Relaxed structures: amorphous In69Ge26Sn5 oxide

A learned potential made each cell by melting and quenching, and DFT then relaxed it at 0 K.

A cell of the glass, with its volume free (Ge10In26O63Sn2), relaxed in r2SCAN+rVV10:
101
Lattice="11.0432 0 0 0 11.0432 0 0 0 11.0432" pbc="T T T"
O 5.774 1.719 0.06
In 7.94 7.154 0.105
O 1.752 3.604 0.18
Ge 4.793 8.659 0.214
O 3.345 6.493 0.337
Ge 6.635 0.278 0.361
O 0.595 9.042 0.399
O 10.755 1.525 0.572
In 8.883 2.331 0.648
O 8.947 8.973 0.81
In 3.88 2.041 0.857
O 0.634 6.178 0.943
O 5.981 7.505 0.931
O 9.672 4.241 1.034
O 2.179 0.851 1.142
O 4.393 4.024 1.233
In 2.303 9.82 1.447
In 2.407 4.993 1.622
O 4.428 9.666 1.766
In 10.757 7.803 1.903
O 6.989 0.135 2.048
O 8.699 6.55 1.987
Sn 0.608 1.456 2.422
O 7.95 2.929 2.375
Ge 8.534 4.728 2.397
O 6.727 5.075 2.587
O 0.996 3.356 2.696
O 10.473 10.907 2.701
In 8.557 10.028 2.77
O 4.676 1.63 2.87
In 6.271 7.044 2.936
O 1.509 8.605 2.892
In 5.861 3.269 3.106
In 5.332 10.741 3.33
O 2.581 5.138 3.638
O 6.686 9.017 3.617
O 9.786 8.573 3.654
O 1.597 0.645 4.036
O 9.258 4.873 4.034
O 4.517 7.195 4.131
In 0.541 9.791 4.28
In 0.313 4.257 4.382
O 0.304 6.401 4.383
O 8.159 0.236 4.536
O 10.225 2.296 4.537
In 9.218 6.907 4.746
Ge 3.747 5.732 4.752
O 7.168 2.982 4.933
Ge 8.566 1.894 5.031
O 4.962 4.473 4.992
O 7.14 6.638 4.999
O 4.498 10.282 5.209
In 5.811 8.408 5.488
In 0.837 1.448 5.843
In 6.782 4.788 5.944
Ge 1.135 6.883 5.871
O 1.371 8.588 5.879
O 1.31 3.416 6.081
O 10.825 10.687 6.121
O 2.658 5.974 6.173
O 9.329 8.132 6.408
In 8.812 10.236 6.4
Ge 3.987 0.013 6.71
O 6.831 9.716 6.672
O 8.788 1.548 6.752
O 2.261 0.187 6.92
O 4.568 1.639 7.02
O 0.106 5.963 6.976
O 4.954 7.264 6.966
O 7.984 5.111 7.566
In 0.978 9.712 7.728
In 1.672 4.524 7.831
O 4.516 9.918 8.002
In 9.672 7.011 8.128
Ge 4.073 8.159 8.161
O 2.367 8.067 8.285
In 7.913 1.476 8.596
Ge 4.54 2.556 8.564
O 6.289 2.848 8.591
O 3.878 4.235 8.645
O 8.536 10.496 8.555
In 6.774 9.23 8.651
O 0.357 3.299 9.009
O 10.866 8.466 8.991
O 0.423 0.082 9.215
O 7.995 7.731 9.206
Ge 7.972 4.609 9.252
O 1.232 5.796 9.398
O 5.085 7.737 9.573
O 3.453 1.728 9.713
O 8.68 3.067 9.684
O 9.42 5.627 9.79
In 1.266 1.733 10.11
In 1.673 7.578 10.305
In 10.024 10.009 10.29
O 6.8 5.266 10.389
In 4.713 5.264 10.483
Sn 0.086 4.662 10.613
O 6.034 9.892 10.562
O 8.234 0.597 10.726
O 3.182 9.136 10.686

A cell of the glass, with its volume free (Ge10In26O63Sn2), relaxed in r2SCAN+rVV10:
101
Lattice="10.9609 0 0 0 10.9609 0 0 0 10.9609" pbc="T T T"
O 1.046 4.134 0.024
In 7.643 5.878 0.239
O 5.261 6.202 0.196
O 1.575 1.507 0.383
O 4.309 1.787 0.549
Ge 10.44 4.561 0.641
Ge 3.121 8.35 0.593
In 2.776 3.272 0.698
Sn 10.883 7.543 0.833
O 2.762 10.064 0.808
O 10.041 0.257 1.054
Ge 8.755 10.048 1.128
O 9.049 8.288 1.433
O 7.341 2.403 1.46
In 1.034 10.939 1.721
O 0.294 5.919 1.858
O 9.663 3.985 2.091
O 3.912 4.231 2.111
O 7.154 5.195 2.095
O 3.34 7.505 2.109
In 5.267 2.139 2.299
O 0.762 8.768 2.303
In 5.126 5.997 2.444
O 7.781 10.232 2.545
O 5.987 7.921 2.791
Ge 8.095 3.577 2.901
In 7.924 8.212 3.358
O 5.479 0.382 3.522
O 1.197 0.85 3.512
Ge 1.917 8.204 3.607
O 9 2.051 3.655
O 6.561 3.003 3.681
O 0.925 3.797 3.834
In 10.578 5.422 3.781
O 3.05 9.586 3.791
In 5.063 9.367 3.937
In 7.506 0.71 4.141
In 2.867 4.406 4.119
O 1.975 6.469 4.098
O 3.928 2.503 4.252
O 8.63 4.73 4.314
O 4.834 5.292 4.428
O 9.417 7.333 4.443
In 10.87 2.109 4.64
In 2.856 0.786 4.719
O 0.971 8.516 5.149
O 7.933 9.675 5.059
In 5.598 3.308 5.426
O 6.482 7.477 5.558
In 10.027 9.06 5.742
O 10.284 0.234 5.818
O 10.875 5.569 5.938
In 8.236 6.117 5.894
O 5.433 9.967 6.035
O 7.116 1.645 6.054
O 1.586 2.011 6.069
O 3.022 4.946 6.349
In 1.68 6.731 6.283
O 9.753 2.964 6.438
In 4.887 6.216 6.362
O 2.754 10.633 6.425
O 3.52 7.765 6.501
Ge 6.965 8.989 6.535
O 6.57 4.845 6.589
O 8.474 8.005 7.118
In 8.935 1.133 7.184
Ge 10.484 4.387 7.178
O 4.795 2.681 7.256
In 0.991 0.295 7.393
In 2.739 3.193 7.507
Sn 3.903 9.449 7.489
In 5.939 0.938 7.652
O 7.626 10.362 7.675
O 9.024 5.204 7.802
O 10.785 9.348 7.757
O 5.737 8.504 8.024
O 0.81 3.932 8.23
In 7.501 3.878 8.159
O 1.045 6.876 8.223
O 4.999 6.162 8.638
O 10.329 0.935 8.733
O 2.183 1.564 8.756
O 7.54 1.929 8.776
O 2.256 9.589 8.843
O 4.627 10.863 8.768
Ge 0.912 8.414 8.964
In 8.764 9.095 8.991
Ge 5.634 7.615 9.574
In 0.444 2.408 9.736
O 3.582 3.938 9.747
Ge 4.957 4.921 9.928
O 6.648 4.358 9.979
O 7.348 7.599 10.006
In 3.255 0.464 10.228
O 10.5 8.703 10.164
O 9.584 3.322 10.431
O 4.437 8.594 10.392
O 7.985 10.464 10.551
O 1.715 7.63 10.723
In 8.322 1.689 10.77
O 9.688 6.012 10.831

A cell of the glass, with its volume free (Ge9In26O61Sn2), relaxed in r2SCAN+rVV10:
98
Lattice="10.9691 0 0 0 10.9691 0 0 0 10.9691" pbc="T T T"
In 10.711 2.471 0.014
O 9.404 7.73 0.121
O 5.588 4.455 0.522
O 6.665 6.942 0.732
Sn 4.878 10.248 0.789
O 8.902 10.396 0.952
In 7.249 3.158 1.051
O 1.331 6.741 1.051
In 1.611 4.657 1.312
In 7.647 8.742 1.369
O 3.245 3.041 1.493
O 10.648 3.945 1.502
O 3.756 8.711 1.521
O 0.205 9.225 1.757
O 3.464 0.239 2.039
O 0.903 1.426 2.057
O 7.79 4.737 2.282
Ge 6.673 6.086 2.264
In 10.102 0.318 2.418
O 5.893 2.374 2.446
Ge 0.512 7.567 2.429
O 6.159 10.087 2.412
Ge 2.58 1.685 2.463
O 8.719 1.929 2.535
O 5.028 5.867 2.825
O 10.265 6.514 3.065
In 4.567 3.817 3.183
In 9.583 3.803 3.246
O 7.445 7.449 3.169
O 2.466 4.954 3.266
In 6.974 0.924 3.435
In 2.997 9.602 3.385
O 1.803 7.902 3.591
O 8.233 10.057 3.862
O 3.221 2.327 4.011
In 3.51 6.658 4.086
O 10.481 0.183 4.423
In 6.361 8.95 4.437
O 0.139 3.128 4.503
O 4.382 8.473 4.471
O 8.561 4.81 4.833
O 2.364 10.967 4.811
O 5.63 4.266 4.919
In 9.169 6.819 4.865
O 5.756 0.056 5.092
O 7.711 2.159 5.113
In 1.546 4.46 5.202
Ge 9.448 9.928 5.16
In 0.851 1.378 5.398
Ge 7.208 3.844 5.432
O 10.329 8.475 5.355
In 3.869 1.076 5.763
O 3.095 5.681 5.847
O 10.92 5.819 5.936
O 7.58 7.96 5.878
O 2.058 2.716 6.504
O 8.669 10.498 6.622
In 6.963 0.882 6.654
O 5.262 2.17 6.831
O 0.51 0.156 7.101
O 7.22 3.964 7.185
O 1.73 7.839 7.232
Ge 0.458 6.607 7.406
O 3.522 10.663 7.464
O 4.855 8.088 7.748
In 3.468 6.481 7.751
In 7.762 8.726 7.793
Ge 5.369 3.546 7.967
In 1.707 9.749 7.952
O 5.178 5.298 8.064
O 1.501 5.454 8.243
O 6.311 10.352 8.158
In 9.981 0.653 8.349
O 8.055 1.404 8.33
O 9.992 7.147 8.314
Ge 4.69 9.675 8.388
In 1.631 3.381 8.474
O 10.504 2.748 8.667
O 3.734 3.133 8.813
In 8.412 3.423 8.85
O 7.419 7.083 9.062
O 9.023 9.844 9.206
O 6.309 3.125 9.406
Ge 8.997 6.647 9.744
O 1.091 8.901 9.795
O 3.688 6.554 9.924
In 5.715 6.057 10.027
O 3.839 9.74 9.957
In 7.412 0.359 10.109
O 8.954 4.97 10.11
O 10.962 0.47 10.3
O 1.547 3.451 10.543
In 4.455 2.841 10.716
O 6.507 9.534 10.746
Sn 10.393 9.519 10.749
O 8.538 2.186 10.754
O 5.498 1.034 10.95
In 2.659 7.999 10.892

A cell of the glass, with its volume free (Ge10In26O63Sn2), relaxed in r2SCAN+rVV10:
101
Lattice="10.9854 0 0 0 10.9854 0 0 0 10.9854" pbc="T T T"
O 1.297 6.939 0.33
O 4.93 5.981 0.434
O 0.342 1.65 0.548
In 4.464 10.426 0.637
In 1.393 8.965 0.727
In 7.598 1.479 0.841
In 6.524 7.265 1.084
O 9.304 0.069 1.338
O 9.158 2.954 1.283
O 6.47 10.704 1.377
O 8.238 6.198 1.572
O 3.432 8.638 1.558
In 1.393 5.341 1.722
O 6.434 2.995 1.768
O 10.531 8.383 1.962
O 1.298 10.462 2.112
In 8.028 4.268 2.41
O 7.917 8.606 2.409
O 4.198 0.573 2.468
Sn 10.624 2.451 2.507
Ge 9.373 7.207 2.568
O 1.372 3.425 2.652
O 10.613 5.827 2.692
Ge 3.701 7.49 2.815
Ge 7.109 10.127 2.911
O 5.397 7.084 2.959
In 10.343 10.109 3.031
O 2.785 6.047 3.051
In 5.525 1.978 3.322
O 7.56 0.787 3.45
In 2.698 10.711 3.595
O 10.52 0.996 3.779
O 4.378 3.673 3.778
O 9.596 3.67 3.889
O 7.214 4.823 4.207
O 3.273 8.492 4.241
In 5.327 5.527 4.394
O 9.255 7.169 4.364
In 2.527 3.252 4.497
O 6.423 9.631 4.451
O 0.881 9.581 4.708
In 10.675 5.495 4.787
O 1.919 1.25 4.885
O 9.156 10.132 5.198
O 6.435 2.241 5.277
Ge 1.86 8.32 5.394
O 4.03 10.833 5.355
In 8.232 3.522 5.562
O 1.276 6.712 5.625
In 7.955 8.323 5.566
In 7.509 0.448 5.743
O 1.112 4.115 5.696
O 6.054 7.287 5.724
In 10.912 0.308 5.8
O 4.309 5.195 6.186
In 4.953 9.137 6.199
Ge 2.997 0.842 6.441
O 9.809 1.996 6.421
O 3.459 2.552 6.407
O 9.664 4.818 6.528
In 5.343 3.22 6.848
O 2.891 8.521 6.803
O 6.877 9.871 6.986
O 6.973 4.519 7.109
O 1.56 10.971 7.076
In 2.605 5.842 7.213
Sn 0.047 3.4 7.32
O 8.517 7.397 7.422
O 7.305 1.73 7.6
In 5.866 6.35 7.593
O 10.863 8.964 7.664
O 4.03 0.334 7.894
O 0.984 5.003 8.239
O 5.154 8.266 8.235
O 1.137 2.162 8.382
In 8.668 5.42 8.352
In 1.75 9.457 8.499
Ge 9.603 8.236 8.592
O 9.499 3.52 8.82
O 4.219 5.651 8.783
O 4.772 2.982 8.892
O 2.04 7.206 8.889
Ge 8.229 2.286 8.953
In 6.638 9.529 9.097
Ge 4.506 1.29 9.27
O 10.182 6.667 9.429
O 7.001 5.962 9.455
Ge 0.913 6.068 9.736
O 8.557 9.07 9.69
O 8.925 0.925 9.882
O 5.779 0.312 9.984
In 4.034 7.46 9.968
O 7.167 2.928 10.208
In 5.644 4.488 10.163
O 2.994 9.4 10.194
O 0.287 10.059 10.225
In 1.691 2.569 10.261
O 3.364 1.354 10.618
O 1.301 4.547 10.762
Ge 10.286 0.34 10.894
O 5.649 8.661 10.854

A cell of the glass, with its volume free (Ge10In26O63Sn2), relaxed in r2SCAN+rVV10:
101
Lattice="11.0646 0 0 0 11.0646 0 0 0 11.0646" pbc="T T T"
O 2.764 4.429 0.026
O 4.447 7.693 0.083
Sn 3.531 0.433 0.329
O 11.024 0.459 0.262
Ge 9.069 4.857 0.516
O 0.999 8.961 0.863
In 6.759 0.071 0.955
O 6.951 6.713 0.998
O 8.008 1.698 1.137
O 9.972 6.329 1.285
In 0.927 6.992 1.331
O 5.088 1.512 1.362
Ge 5.572 7.772 1.459
In 6.571 3.262 1.622
In 8.598 7.983 1.629
O 6.757 9.146 1.642
Ge 3.261 4.385 1.728
O 4.958 4.598 1.7
O 2.704 0.122 2.078
O 8.371 4.387 2.13
In 0.614 10.749 2.072
O 2.57 2.915 2.369
O 2.291 5.742 2.436
O 9.826 9.471 2.555
O 10.909 1.456 3.018
O 4.78 7.489 2.957
In 4.012 1.6 3.227
O 7.484 0.188 3.273
O 0.719 7.278 3.48
O 5.821 2.671 3.669
O 8.932 7.348 3.736
O 0.011 4.646 3.755
In 8.981 5.155 3.932
Ge 10.6 8.559 3.886
In 9.191 1.084 3.969
In 1.083 2.756 4
O 0.815 9.879 4.003
Ge 1.4 5.711 4.115
O 4.667 10.839 4.16
Ge 6.375 10.803 4.545
O 8.588 2.943 4.647
O 2.466 4.349 4.659
O 2.541 1.443 4.783
O 6.952 4.904 4.857
In 2.613 10.42 4.929
Ge 6.872 3.03 5.014
In 5.039 7.697 4.95
O 6.697 9.201 5.087
O 3.174 8.423 5.372
O 10.23 8.557 5.604
O 6.737 1.047 5.731
In 8.279 7.883 5.844
O 10.002 0.689 5.947
O 9.358 5.809 5.959
O 1.163 6.174 5.979
O 0.047 3.416 6.162
O 4.54 5.555 6.192
O 6.478 7.108 6.313
Ge 6.268 5.335 6.504
In 3.087 4.148 6.598
Ge 10.831 5.136 6.58
O 6.306 3.353 6.695
O 1.693 10.331 6.872
In 10.579 9.976 7.017
In 2.09 8.098 7.09
O 3.741 2.368 7.448
In 5.575 1.293 7.456
Sn 10.499 1.902 7.46
O 8.672 9.112 7.687
O 4.446 10.696 7.815
O 7.258 5.404 7.992
In 2.539 0.735 8.283
O 10.831 5.184 8.312
O 0.426 8.411 8.363
O 1.048 2.335 8.499
O 2.612 4.693 8.537
O 3.535 7.718 8.462
O 10.6 0.148 8.65
O 9.075 2.408 8.72
In 7.433 3.572 8.871
O 5.946 2.214 9.275
In 4.621 9.228 9.345
In 10.439 6.957 9.42
O 6.669 8.401 9.44
Ge 8.157 9.376 9.365
In 4.19 3.392 9.528
O 5.069 5.246 9.612
In 0.975 4.045 9.803
In 3.271 6.288 9.935
O 2.547 10.336 9.902
In 6.753 6.332 9.967
O 8.826 5.928 10.09
In 0.463 9.884 10.124
O 7.931 10.946 10.105
O 3.021 1.855 10.16
O 1.133 6.329 10.422
O 9.453 8.667 10.415
In 9.434 1.558 10.697
O 7.465 4.101 10.892
O 5.118 10.458 10.896
O 10.329 3.655 11.043
